Relaxed structures: In0.375Ga0.625As/Al0.1875Ga0.8125As on In0.125Ga0.875As(001)

Each layer is strained to the substrate's lattice, and an alloy is one quasirandom cell.

A superlattice of the two layers (Al4As48Ga35In9), relaxed in r2SCAN:
96
Lattice="8.0681 0 0 0 8.0681 0 0 0 34.5873" pbc="T T T"
Ga 0 4.081 0.7
Ga 4.034 4.07 0.704
Ga 4.034 8.023 0.722
In 0 8.039 0.771
As 2.019 4.123 2.105
As 6.049 4.123 2.105
As 2.137 7.97 2.24
As 5.931 7.97 2.24
In 2.062 2.054 3.682
In 6.007 2.054 3.682
Ga 2.056 6.002 3.674
Ga 6.012 6.002 3.674
As 0 6.039 5.027
As 0 2.004 5.216
As 4.034 5.939 5.155
As 4.034 2.123 5.345
In 0 4.072 6.742
In 0 8.008 6.747
In 4.034 8.021 6.749
Ga 4.034 4.077 6.756
As 2.119 4.054 8.263
As 5.949 4.054 8.263
As 2.018 8.06 8.381
As 6.05 8.06 8.381
Ga 2.053 2.059 9.715
Ga 6.015 2.059 9.715
Ga 2.053 6.021 9.712
Ga 6.015 6.021 9.712
As 0 5.948 11.03
As 0 2.137 11.073
As 4.034 2.019 11.195
As 4.034 6.047 11.151
In 0 8.051 12.539
Ga 0 4.075 12.564
Ga 4.034 4.064 12.582
Ga 4.034 8.034 12.584
As 2.013 4.121 13.977
As 6.055 4.121 13.977
As 2.1 7.981 14.058
As 5.968 7.981 14.058
In 2.032 2.039 15.533
In 6.036 2.039 15.533
Ga 2.031 6.028 15.513
Ga 6.037 6.028 15.513
As 0 6.05 16.931
As 4.034 6.029 16.96
As 0 2.019 17.129
As 4.034 2.03 17.158
Ga 0 4.081 18.428
Al 0 8.025 18.419
Ga 4.034 8.02 18.435
Ga 4.034 4.079 18.461
As 2.011 4.063 19.845
As 6.057 4.063 19.845
As 2.012 8.036 19.831
As 6.056 8.036 19.831
Ga 2.016 2.013 21.213
Ga 6.052 2.013 21.213
Ga 2.015 6.052 21.269
Ga 6.053 6.052 21.269
As 0 2.015 22.629
As 4.034 2.016 22.625
As 4.034 6.05 22.662
As 0 6.051 22.67
Al 0 0.007 24.042
Ga 4.034 0.006 24.048
Al 0 4.025 24.043
Ga 4.034 4.026 24.048
As 2.013 0.003 25.445
As 6.055 0.003 25.445
As 2.016 4.029 25.448
As 6.052 4.029 25.448
Ga 2.018 2.015 26.852
Ga 6.05 2.015 26.852
Ga 2.018 6.051 26.852
Ga 6.05 6.051 26.852
As 4.034 2.007 28.247
As 0 2.013 28.255
As 0 6.053 28.264
As 4.034 6.06 28.255
Ga 4.034 4.027 29.628
Al 0 0.006 29.665
Ga 4.034 0.006 29.67
Ga 0 4.026 29.658
As 2.036 4.022 31.041
As 6.032 4.022 31.041
As 2.016 0.013 31.071
As 6.053 0.013 31.071
Ga 2.033 6.038 32.432
Ga 6.035 6.038 32.432
Ga 2.035 2.032 32.486
Ga 6.034 2.032 32.486
As 0 5.982 33.781
As 4.034 6.05 33.849
As 4.034 2.011 33.932
As 0 2.099 33.861
